Relaxed structures from a DFT study of Cp adsorbed on Ir(211)

They can include metastable forms and reference structures, such as a clean host or a free molecule. Learned potentials proposed many of the starting structures, and made any amorphous part.

A slab (C5H5Ir72), relaxed in rev-vdW-DF2 with the first 36 atoms held:
82
Lattice="10.5678 0 0 -2.1136 10.3543 0 0 0 25" pbc="T T F"
Ir 9.511 0.863 6
Ir 7.397 2.589 6
Ir 5.284 4.314 6
Ir 3.17 6.04 6
Ir 1.057 7.766 6
Ir -1.057 9.492 6
Ir 3.523 0 6.788
Ir 1.409 1.726 6.788
Ir -0.705 3.451 6.788
Ir 7.75 5.177 6.788
Ir 5.636 6.903 6.788
Ir 3.523 8.629 6.788
Ir 5.988 0.863 7.575
Ir 3.875 2.589 7.575
Ir 1.761 4.314 7.575
Ir -0.352 6.04 7.575
Ir 8.102 7.766 7.575
Ir 5.988 9.492 7.575
Ir 0 0 8.363
Ir 8.454 1.726 8.363
Ir 6.341 3.451 8.363
Ir 4.227 5.177 8.363
Ir 2.114 6.903 8.363
Ir 0 8.629 8.363
Ir 2.466 0.863 9.151
Ir 0.352 2.589 9.151
Ir 8.806 4.314 9.151
Ir 6.693 6.04 9.151
Ir 4.579 7.766 9.151
Ir 2.466 9.492 9.151
Ir 7.045 0 9.938
Ir 4.932 1.726 9.938
Ir 2.818 3.451 9.938
Ir 0.705 5.177 9.938
Ir -1.409 6.903 9.938
Ir 7.045 8.629 9.938
Ir 9.498 0.847 10.722
Ir 7.387 2.576 10.72
Ir 5.271 4.298 10.722
Ir 3.156 6.021 10.72
Ir 1.041 7.746 10.727
Ir -1.072 9.473 10.72
Ir 3.505 8.609 11.448
Ir 1.394 10.333 11.448
Ir 1.387 1.708 11.453
Ir 9.835 3.437 11.481
Ir 7.741 5.147 11.481
Ir 5.623 6.877 11.453
Ir 5.996 0.872 12.253
Ir 3.874 2.598 12.253
Ir 1.748 4.337 12.274
Ir -0.35 6.043 12.28
Ir 8.127 7.757 12.274
Ir 5.998 9.493 12.253
Ir 8.451 1.722 13.142
Ir 6.338 3.448 13.142
Ir 4.213 5.18 13.149
Ir 2.113 6.914 13.141
Ir 0.011 8.63 13.141
Ir -2.108 10.341 13.149
Ir 2.459 0.84 13.775
Ir 0.368 2.535 13.759
Ir 6.638 6.044 13.759
Ir 4.558 7.754 13.775
Ir 2.458 9.482 13.77
Ir 8.776 4.277 13.894
Ir 4.874 1.65 14.5
Ir 2.797 3.355 14.493
Ir 6.955 8.589 14.493
Ir 4.869 10.282 14.5
Ir 0.684 5.083 14.551
Ir 9.071 6.864 14.551
C 8.901 4.429 16.087
C -0.198 4.359 16.382
C 8.538 5.854 16.382
H 8.251 3.633 16.47
C 0.306 5.682 16.648
C -0.835 6.613 16.647
H 0.27 3.442 16.74
H 7.546 6.129 16.74
H 1.247 5.906 17.151
H -0.804 7.58 17.15

A slab (C5H5Ir72), relaxed in rev-vdW-DF2 with the first 36 atoms held:
82
Lattice="10.5678 0 0 -2.1136 10.3543 0 0 0 25" pbc="T T F"
Ir 9.511 0.863 6
Ir 7.397 2.589 6
Ir 5.284 4.314 6
Ir 3.17 6.04 6
Ir 1.057 7.766 6
Ir -1.057 9.492 6
Ir 3.523 0 6.788
Ir 1.409 1.726 6.788
Ir -0.705 3.451 6.788
Ir 7.75 5.177 6.788
Ir 5.636 6.903 6.788
Ir 3.523 8.629 6.788
Ir 5.988 0.863 7.575
Ir 3.875 2.589 7.575
Ir 1.761 4.314 7.575
Ir -0.352 6.04 7.575
Ir 8.102 7.766 7.575
Ir 5.988 9.492 7.575
Ir 0 0 8.363
Ir 8.454 1.726 8.363
Ir 6.341 3.451 8.363
Ir 4.227 5.177 8.363
Ir 2.114 6.903 8.363
Ir 0 8.629 8.363
Ir 2.466 0.863 9.151
Ir 0.352 2.589 9.151
Ir 8.806 4.314 9.151
Ir 6.693 6.04 9.151
Ir 4.579 7.766 9.151
Ir 2.466 9.492 9.151
Ir 7.045 0 9.938
Ir 4.932 1.726 9.938
Ir 2.818 3.451 9.938
Ir 0.705 5.177 9.938
Ir -1.409 6.903 9.938
Ir 7.045 8.629 9.938
Ir 9.496 0.846 10.716
Ir 7.384 2.567 10.717
Ir 5.267 4.294 10.72
Ir 3.152 6.023 10.717
Ir 1.043 7.748 10.716
Ir -1.07 9.475 10.719
Ir 1.393 1.704 11.463
Ir 9.847 3.427 11.452
Ir 7.732 5.153 11.453
Ir 5.616 6.881 11.453
Ir 3.502 8.608 11.452
Ir 1.391 10.335 11.463
Ir 5.973 0.884 12.284
Ir 3.878 2.593 12.278
Ir 1.785 4.303 12.283
Ir -0.342 6.041 12.254
Ir 8.109 7.774 12.25
Ir 5.987 9.502 12.254
Ir 8.452 1.726 13.148
Ir 6.346 3.456 13.122
Ir 4.231 5.183 13.123
Ir 2.115 6.901 13.148
Ir 10.564 0.002 13.15
Ir 0.003 8.624 13.15
Ir 2.431 0.819 13.768
Ir 0.322 2.584 13.774
Ir 8.789 4.302 13.777
Ir 6.685 6.03 13.771
Ir 4.571 7.746 13.776
Ir 2.468 9.461 13.774
Ir 0.615 5.13 14.496
Ir 9.097 6.83 14.499
Ir 6.986 8.553 14.498
Ir 4.904 10.257 14.496
Ir 4.92 1.686 14.567
Ir 2.781 3.431 14.565
C 5.061 2.868 16.408
C 3.904 3.8 16.408
H 6.083 3.2 16.587
H 4.011 4.868 16.597
C 4.552 1.543 16.708
C 2.718 3.017 16.701
C 3.119 1.638 16.765
H 2.444 0.799 16.939
H 5.117 0.709 17.119
H 1.782 3.389 17.114

A slab (C5H5Ir72), relaxed in rev-vdW-DF2 with the first 36 atoms held:
82
Lattice="10.5678 0 0 -2.1136 10.3543 0 0 0 25" pbc="T T F"
Ir 9.511 0.863 6
Ir 7.397 2.589 6
Ir 5.284 4.314 6
Ir 3.17 6.04 6
Ir 1.057 7.766 6
Ir -1.057 9.492 6
Ir 3.523 0 6.788
Ir 1.409 1.726 6.788
Ir -0.705 3.451 6.788
Ir 7.75 5.177 6.788
Ir 5.636 6.903 6.788
Ir 3.523 8.629 6.788
Ir 5.988 0.863 7.575
Ir 3.875 2.589 7.575
Ir 1.761 4.314 7.575
Ir -0.352 6.04 7.575
Ir 8.102 7.766 7.575
Ir 5.988 9.492 7.575
Ir 0 0 8.363
Ir 8.454 1.726 8.363
Ir 6.341 3.451 8.363
Ir 4.227 5.177 8.363
Ir 2.114 6.903 8.363
Ir 0 8.629 8.363
Ir 2.466 0.863 9.151
Ir 0.352 2.589 9.151
Ir 8.806 4.314 9.151
Ir 6.693 6.04 9.151
Ir 4.579 7.766 9.151
Ir 2.466 9.492 9.151
Ir 7.045 0 9.938
Ir 4.932 1.726 9.938
Ir 2.818 3.451 9.938
Ir 0.705 5.177 9.938
Ir -1.409 6.903 9.938
Ir 7.045 8.629 9.938
Ir 9.497 0.843 10.716
Ir 7.383 2.571 10.719
Ir 5.269 4.297 10.715
Ir 3.156 6.015 10.719
Ir 1.039 7.746 10.72
Ir -1.076 9.475 10.715
Ir 1.388 1.707 11.455
Ir 9.846 3.43 11.456
Ir 7.734 5.157 11.459
Ir 5.621 6.877 11.455
Ir 3.504 8.602 11.457
Ir 1.39 10.335 11.45
Ir 5.999 0.871 12.249
Ir 3.874 2.601 12.257
Ir 1.738 4.34 12.296
Ir -0.348 6.045 12.276
Ir 8.124 7.755 12.283
Ir 6.001 9.491 12.255
Ir 8.461 1.718 13.149
Ir 6.342 3.452 13.147
Ir 4.228 5.18 13.147
Ir 2.124 6.91 13.108
Ir 0.007 8.636 13.115
Ir -2.111 10.348 13.144
Ir 2.461 0.839 13.774
Ir 0.353 2.564 13.772
Ir 8.779 4.272 13.75
Ir 6.668 6.032 13.777
Ir 4.57 7.757 13.78
Ir 2.463 9.488 13.773
Ir 4.874 1.652 14.498
Ir 2.793 3.348 14.496
Ir 6.968 8.573 14.501
Ir 4.876 10.282 14.5
Ir 0.697 5.113 14.631
Ir 9.121 6.861 14.561
H 1.851 7.389 16.234
C 0.971 6.752 16.313
C -0.41 7.27 16.395
C -0.372 4.929 16.627
C 9.298 6.118 16.586
C 0.993 5.376 16.727
H -0.62 8.287 16.731
H -0.713 3.932 16.901
H 1.843 4.83 17.132
H 8.339 6.125 17.104

A slab (C5H5Ir72), relaxed in rev-vdW-DF2 with the first 36 atoms held:
82
Lattice="10.5678 0 0 -2.1136 10.3543 0 0 0 25" pbc="T T F"
Ir 9.511 0.863 6
Ir 7.397 2.589 6
Ir 5.284 4.314 6
Ir 3.17 6.04 6
Ir 1.057 7.766 6
Ir -1.057 9.492 6
Ir 3.523 0 6.788
Ir 1.409 1.726 6.788
Ir -0.705 3.451 6.788
Ir 7.75 5.177 6.788
Ir 5.636 6.903 6.788
Ir 3.523 8.629 6.788
Ir 5.988 0.863 7.575
Ir 3.875 2.589 7.575
Ir 1.761 4.314 7.575
Ir -0.352 6.04 7.575
Ir 8.102 7.766 7.575
Ir 5.988 9.492 7.575
Ir 0 0 8.363
Ir 8.454 1.726 8.363
Ir 6.341 3.451 8.363
Ir 4.227 5.177 8.363
Ir 2.114 6.903 8.363
Ir 0 8.629 8.363
Ir 2.466 0.863 9.151
Ir 0.352 2.589 9.151
Ir 8.806 4.314 9.151
Ir 6.693 6.04 9.151
Ir 4.579 7.766 9.151
Ir 2.466 9.492 9.151
Ir 7.045 0 9.938
Ir 4.932 1.726 9.938
Ir 2.818 3.451 9.938
Ir 0.705 5.177 9.938
Ir -1.409 6.903 9.938
Ir 7.045 8.629 9.938
Ir 9.494 0.841 10.722
Ir 7.376 2.571 10.717
Ir 5.27 4.295 10.715
Ir 3.156 6.023 10.719
Ir 1.04 7.748 10.715
Ir -1.069 9.467 10.717
Ir 1.392 1.7 11.453
Ir 9.842 3.429 11.454
Ir 7.73 5.157 11.456
Ir 5.618 6.882 11.456
Ir 3.506 8.607 11.455
Ir 1.394 10.331 11.456
Ir 6.011 0.852 12.282
Ir 3.887 2.591 12.255
Ir 1.768 4.322 12.25
Ir -0.352 6.052 12.255
Ir 8.087 7.786 12.282
Ir 5.991 9.494 12.29
Ir 0.01 0.004 13.109
Ir 8.456 1.737 13.109
Ir 6.346 3.457 13.15
Ir 4.23 5.171 13.145
Ir 2.106 6.904 13.145
Ir 0.004 8.634 13.15
Ir 2.447 0.857 13.777
Ir 0.349 2.585 13.775
Ir 8.804 4.295 13.778
Ir 6.691 6.027 13.776
Ir 4.545 7.723 13.753
Ir 2.454 9.487 13.776
Ir 4.847 1.677 14.497
Ir 2.761 3.379 14.5
Ir 0.645 5.107 14.5
Ir 9.128 6.811 14.497
Ir 7.017 8.557 14.591
Ir 4.866 10.314 14.593
H 9.745 1.18 16.334
C 9.064 0.337 16.451
C 7.64 0.447 16.595
C 6.153 8.515 16.608
C 7.359 9.32 16.586
C 4.993 9.453 16.608
H 7.135 1.354 16.923
H 8.353 9.019 16.914
H 6.088 7.509 17.018
H 4.021 9.176 17.014

A slab (C5H5Ir72), relaxed in rev-vdW-DF2 with the first 36 atoms held:
82
Lattice="10.5678 0 0 -2.1136 10.3543 0 0 0 25" pbc="T T F"
Ir 9.511 0.863 6
Ir 7.397 2.589 6
Ir 5.284 4.314 6
Ir 3.17 6.04 6
Ir 1.057 7.766 6
Ir -1.057 9.492 6
Ir 3.523 0 6.788
Ir 1.409 1.726 6.788
Ir -0.705 3.451 6.788
Ir 7.75 5.177 6.788
Ir 5.636 6.903 6.788
Ir 3.523 8.629 6.788
Ir 5.988 0.863 7.575
Ir 3.875 2.589 7.575
Ir 1.761 4.314 7.575
Ir -0.352 6.04 7.575
Ir 8.102 7.766 7.575
Ir 5.988 9.492 7.575
Ir 0 0 8.363
Ir 8.454 1.726 8.363
Ir 6.341 3.451 8.363
Ir 4.227 5.177 8.363
Ir 2.114 6.903 8.363
Ir 0 8.629 8.363
Ir 2.466 0.863 9.151
Ir 0.352 2.589 9.151
Ir 8.806 4.314 9.151
Ir 6.693 6.04 9.151
Ir 4.579 7.766 9.151
Ir 2.466 9.492 9.151
Ir 7.045 0 9.938
Ir 4.932 1.726 9.938
Ir 2.818 3.451 9.938
Ir 0.705 5.177 9.938
Ir -1.409 6.903 9.938
Ir 7.045 8.629 9.938
Ir 9.501 0.85 10.72
Ir 7.383 2.572 10.719
Ir 5.269 4.294 10.716
Ir 3.156 6.022 10.723
Ir 1.04 7.747 10.717
Ir -1.07 9.474 10.72
Ir 1.374 1.715 11.492
Ir 9.86 3.415 11.491
Ir 7.738 5.154 11.452
Ir 5.616 6.88 11.451
Ir 3.504 8.605 11.451
Ir 1.388 10.339 11.452
Ir 5.99 0.872 12.256
Ir 3.857 2.611 12.275
Ir 1.766 4.32 12.271
Ir -0.326 6.027 12.277
Ir 8.111 7.769 12.256
Ir 5.994 9.498 12.255
Ir 8.445 1.719 13.121
Ir 6.328 3.455 13.144
Ir 4.222 5.186 13.14
Ir 2.123 6.899 13.141
Ir 0.006 8.617 13.145
Ir 8.45 10.344 13.121
Ir 2.486 0.81 13.755
Ir 8.749 4.324 13.754
Ir 6.675 6.027 13.775
Ir 4.571 7.755 13.772
Ir 2.456 9.472 13.775
Ir 0.32 2.548 13.969
Ir 4.912 1.63 14.496
Ir 2.833 3.386 14.541
Ir 0.634 5.177 14.544
Ir 9.068 6.864 14.496
Ir 6.98 8.554 14.503
Ir 4.872 10.276 14.503
C 0.836 2.056 16.122
C -0.278 2.946 16.12
H 0.762 0.979 16.275
H 9.255 2.637 16.271
C 2.072 2.833 16.43
C 0.209 4.322 16.43
C 1.657 4.227 16.581
H -0.392 4.997 17.044
H 2.854 2.399 17.058
H 2.264 4.985 17.07
